Relaxed structures: P63/mmc Ti3Al(10-10) on P4/mmm MnPt(101)

2 cells of Ti3Al(10-10) on 2 of MnPt(101), with [1-210] along [010]; the film is strained by −0.2% and −1.6% in the plane and +1.1% along its normal. The learned potential PET-MAD placed the film on the substrate, for up to three pairs of terminations. DFT then relaxed up to 6 Å on each side of the interface, with the rest of the substrate held and the rest of the film rigid, and the same atoms of each slab alone.

The interface (12 Al, 24 Mn, 24 Pt and 36 Ti atoms), relaxed in r2SCAN+rVV10:
96
Lattice="-2.9508 4.8195 0 -7.8716 -4.8195 0 0 0 40.32" pbc="T T F"
Mn -7.377 -4.517 6.956
Mn -8.852 -2.107 6.956
Pt -6.147 -2.107 6.956
Mn -3.441 -2.107 6.956
Pt -7.622 0.303 6.956
Mn -4.917 0.303 6.956
Pt -2.211 0.303 6.956
Pt -3.686 2.713 6.956
Pt -8.607 -3.613 9.19
Mn -5.902 -3.613 9.19
Pt -10.083 -1.204 9.19
Mn -7.377 -1.204 9.19
Pt -4.671 -1.204 9.19
Mn -1.966 -1.204 9.19
Pt -6.147 1.206 9.19
Mn -3.441 1.206 9.19
Pt -7.132 -2.71 11.424
Mn -4.426 -2.71 11.424
Pt -8.607 -0.3 11.424
Mn -5.902 -0.3 11.424
Pt -3.196 -0.3 11.424
Mn -0.49 -0.3 11.424
Pt -4.671 2.11 11.424
Mn -1.966 2.11 11.424
Mn -6.9 -4.224 13.657
Mn -8.374 -1.814 13.661
Pt -5.67 -1.812 13.657
Mn -2.964 -1.815 13.657
Pt -7.143 0.593 13.657
Mn -4.439 0.596 13.661
Pt -1.734 0.598 13.657
Pt -3.207 3.003 13.657
Pt -8.14 -3.331 15.904
Mn -5.424 -3.321 15.854
Pt -9.619 -0.916 15.904
Mn -6.899 -0.91 15.875
Pt -4.204 -0.921 15.905
Mn -1.488 -0.911 15.854
Pt -5.683 1.494 15.905
Mn -2.963 1.499 15.876
Pt -6.668 -2.429 18.097
Pt -8.146 -0.015 18.097
Pt -2.732 -0.019 18.098
Pt -4.21 2.395 18.098
Mn -3.99 -2.442 18.188
Mn -5.46 -0.029 18.194
Mn -0.053 -0.033 18.188
Mn -1.524 2.38 18.194
Al -6.304 -3.86 20.167
Al -2.369 -1.45 20.167
Ti -7.7 -1.402 20.251
Ti -3.765 1.007 20.252
Ti -5.052 -1.476 20.841
Ti -1.116 0.934 20.84
Ti -6.563 0.993 20.84
Ti -2.627 3.402 20.84
Ti -7.048 -2.725 22.612
Ti -3.111 -0.316 22.611
Ti -8.579 -0.223 22.611
Ti -4.644 2.188 22.611
Ti -5.857 -0.274 23.416
Al -7.323 2.141 23.386
Ti -1.921 2.136 23.417
Al -3.387 4.551 23.386
Ti -9.289 0.934 24.995
Ti -5.353 3.344 24.995
Al -7.814 -1.476 25.064
Al -3.878 0.933 25.064
Ti -5.118 -1.455 25.905
Ti -6.577 0.919 25.906
Ti -1.183 0.955 25.905
Ti -2.641 3.329 25.906
Ti -7.085 -2.663 27.576
Ti -8.543 -0.288 27.578
Ti -3.15 -0.253 27.576
Ti -4.607 2.122 27.578
Al -5.846 -0.269 28.417
Al -1.911 2.141 28.417
Ti -7.322 2.141 28.488
Ti -3.386 4.551 28.488
Ti -7.816 -1.475 30.01
Ti -3.88 0.935 30.01
Al -9.293 0.935 30.073
Al -5.357 3.345 30.073
Ti -5.114 -1.464 30.94
Ti -6.584 0.929 30.937
Ti -1.179 0.945 30.94
Ti -2.648 3.339 30.937
Ti -8.559 -0.267 32.546
Ti -4.623 2.143 32.546
Ti -7.063 -2.698 32.553
Ti -3.127 -0.288 32.553
Al -7.324 2.137 33.383
Al -3.388 4.546 33.383
Ti -5.852 -0.271 33.474
Ti -1.916 2.139 33.474

The strained slab of P63/mmc Ti3Al(10-10) alone (12 Al and 36 Ti atoms), relaxed in r2SCAN+rVV10:
48
Lattice="-2.9508 4.8195 0 -7.8716 -4.8195 0 0 0 26.88" pbc="T T F"
Ti -7.993 -1.597 6.694
Ti -4.058 0.813 6.694
Al -9.467 0.816 6.792
Al -5.532 3.226 6.792
Ti -5.293 -1.583 7.611
Ti -6.755 0.806 7.613
Ti -1.357 0.826 7.611
Ti -2.819 3.216 7.613
Ti -7.252 -2.796 9.279
Ti -8.727 -0.387 9.28
Ti -3.317 -0.386 9.279
Ti -4.791 2.023 9.28
Al -7.498 2.024 10.07
Al -3.562 4.434 10.07
Ti -6.022 -0.385 10.187
Ti -2.087 2.025 10.187
Ti -9.464 0.818 11.695
Ti -5.528 3.228 11.695
Al -7.989 -1.593 11.765
Al -4.053 0.817 11.765
Ti -5.293 -1.571 12.606
Ti -6.752 0.802 12.607
Ti -1.358 0.838 12.606
Ti -2.816 3.212 12.607
Ti -7.26 -2.779 14.277
Ti -8.718 -0.404 14.278
Ti -3.325 -0.37 14.277
Ti -4.782 2.006 14.278
Al -6.021 -0.385 15.118
Al -2.085 2.024 15.118
Ti -7.497 2.025 15.189
Ti -3.561 4.435 15.189
Ti -7.991 -1.591 16.711
Ti -4.055 0.819 16.711
Al -9.468 0.818 16.774
Al -5.532 3.228 16.774
Ti -5.289 -1.581 17.64
Ti -6.759 0.813 17.638
Ti -1.353 0.829 17.64
Ti -2.823 3.223 17.638
Ti -8.734 -0.384 19.247
Ti -4.798 2.026 19.247
Ti -7.238 -2.815 19.254
Ti -3.302 -0.405 19.254
Al -7.499 2.02 20.084
Al -3.563 4.43 20.084
Ti -6.027 -0.387 20.175
Ti -2.091 2.023 20.175

The interface (12 Al, 24 Mn, 24 Pt and 36 Ti atoms), relaxed in r2SCAN+rVV10:
96
Lattice="-2.9508 4.8195 0 -7.8716 -4.8195 0 0 0 40.32" pbc="T T F"
Mn -7.377 -4.517 7.035
Mn -8.852 -2.107 7.035
Pt -6.147 -2.107 7.035
Mn -3.441 -2.107 7.035
Pt -7.622 0.303 7.035
Mn -4.917 0.303 7.035
Pt -2.211 0.303 7.035
Pt -3.686 2.713 7.035
Pt -8.607 -3.613 9.269
Mn -5.902 -3.613 9.269
Pt -10.083 -1.204 9.269
Mn -7.377 -1.204 9.269
Pt -4.671 -1.204 9.269
Mn -1.966 -1.204 9.269
Pt -6.147 1.206 9.269
Mn -3.441 1.206 9.269
Pt -7.132 -2.71 11.503
Mn -4.426 -2.71 11.503
Pt -8.607 -0.3 11.503
Mn -5.902 -0.3 11.503
Pt -3.196 -0.3 11.503
Mn -0.49 -0.3 11.503
Pt -4.671 2.11 11.503
Mn -1.966 2.11 11.503
Mn -6.9 -4.225 13.744
Mn -8.376 -1.815 13.744
Pt -5.669 -1.814 13.728
Mn -2.964 -1.815 13.744
Pt -7.141 0.598 13.729
Mn -4.44 0.595 13.744
Pt -1.733 0.596 13.728
Pt -3.205 3.008 13.729
Mn -6.894 -0.9 15.924
Mn -8.363 1.498 15.924
Mn -2.958 1.51 15.923
Mn -4.427 3.908 15.924
Pt -8.15 -3.333 15.99
Pt -9.608 -0.913 15.999
Pt -4.214 -0.924 15.99
Pt -5.672 1.497 15.999
Pt -6.657 -2.42 18.127
Pt -2.722 -0.01 18.127
Pt -8.114 0.002 18.168
Pt -4.179 2.411 18.168
Mn -3.953 -2.413 18.34
Mn -5.422 -0.014 18.34
Mn -0.017 -0.003 18.34
Mn -1.486 2.396 18.34
Ti -6.101 -3.717 20.342
Ti -7.561 -1.333 20.343
Ti -2.165 -1.308 20.343
Ti -3.625 1.076 20.342
Al -4.86 -1.319 21.011
Ti -6.361 1.075 21.039
Al -0.924 1.091 21.011
Ti -2.425 3.485 21.038
Ti -6.832 -2.526 22.67
Al -8.32 -0.125 22.72
Ti -2.895 -0.117 22.67
Al -4.385 2.285 22.72
Ti -5.624 -0.099 23.512
Ti -7.073 2.265 23.513
Ti -1.689 2.31 23.512
Ti -3.137 4.675 23.513
Ti -7.594 -1.316 25.205
Ti -9.052 1.059 25.207
Ti -3.658 1.094 25.205
Ti -5.116 3.469 25.207
Al -6.355 1.078 26.046
Al -2.419 3.488 26.046
Ti -4.88 -1.331 26.117
Ti -0.944 1.079 26.117
Ti -8.322 -0.128 27.647
Ti -4.387 2.281 27.647
Al -6.847 -2.539 27.717
Al -2.911 -0.129 27.717
Ti -4.152 -2.518 28.558
Ti -5.61 -0.144 28.558
Ti -0.216 -0.108 28.558
Ti -1.674 2.266 28.558
Ti -6.117 -3.736 30.227
Ti -7.58 -1.349 30.23
Ti -2.181 -1.326 30.227
Ti -3.644 1.061 30.23
Al -4.882 -1.335 31.031
Al -0.946 1.075 31.031
Ti -6.356 1.074 31.159
Ti -2.42 3.484 31.159
Ti -6.848 -2.541 32.607
Ti -2.912 -0.131 32.607
Al -8.327 -0.131 32.765
Al -4.391 2.279 32.765
Ti -4.187 -2.473 33.465
Ti -5.58 -0.202 33.462
Ti -0.251 -0.063 33.465
Ti -1.645 2.208 33.462

The strained slab of P63/mmc Ti3Al(10-10) alone (12 Al and 36 Ti atoms), relaxed in r2SCAN+rVV10:
48
Lattice="-2.9508 4.8195 0 -7.8716 -4.8195 0 0 0 26.88" pbc="T T F"
Ti -8.028 -1.494 6.848
Ti -9.406 0.757 6.847
Ti -4.092 0.916 6.848
Ti -5.47 3.166 6.847
Al -5.274 -1.573 7.512
Al -1.338 0.837 7.512
Ti -6.75 0.836 7.731
Ti -2.814 3.246 7.731
Ti -7.242 -2.778 9.129
Ti -3.306 -0.368 9.129
Al -8.717 -0.368 9.28
Al -4.781 2.042 9.28
Ti -6.021 -0.351 10.089
Ti -7.477 2.025 10.09
Ti -2.085 2.059 10.089
Ti -3.541 4.435 10.09
Ti -7.986 -1.556 11.765
Ti -9.444 0.819 11.767
Ti -4.05 0.854 11.765
Ti -5.508 3.229 11.767
Al -6.747 0.838 12.606
Al -2.811 3.248 12.606
Ti -5.272 -1.571 12.677
Ti -1.336 0.839 12.677
Ti -8.714 -0.368 14.207
Ti -4.778 2.041 14.207
Al -7.239 -2.779 14.277
Al -3.303 -0.369 14.277
Ti -4.544 -2.758 15.118
Ti -6.002 -0.384 15.118
Ti -0.608 -0.348 15.118
Ti -2.066 2.026 15.118
Ti -6.509 -3.976 16.787
Ti -7.972 -1.589 16.79
Ti -2.573 -1.566 16.787
Ti -4.036 0.821 16.79
Al -5.274 -1.575 17.591
Al -1.338 0.835 17.591
Ti -6.747 0.834 17.719
Ti -2.812 3.244 17.719
Ti -7.24 -2.78 19.167
Ti -3.304 -0.371 19.167
Al -8.719 -0.371 19.325
Al -4.783 2.039 19.325
Ti -4.579 -2.713 20.025
Ti -5.972 -0.442 20.022
Ti -0.643 -0.303 20.025
Ti -2.037 1.968 20.022
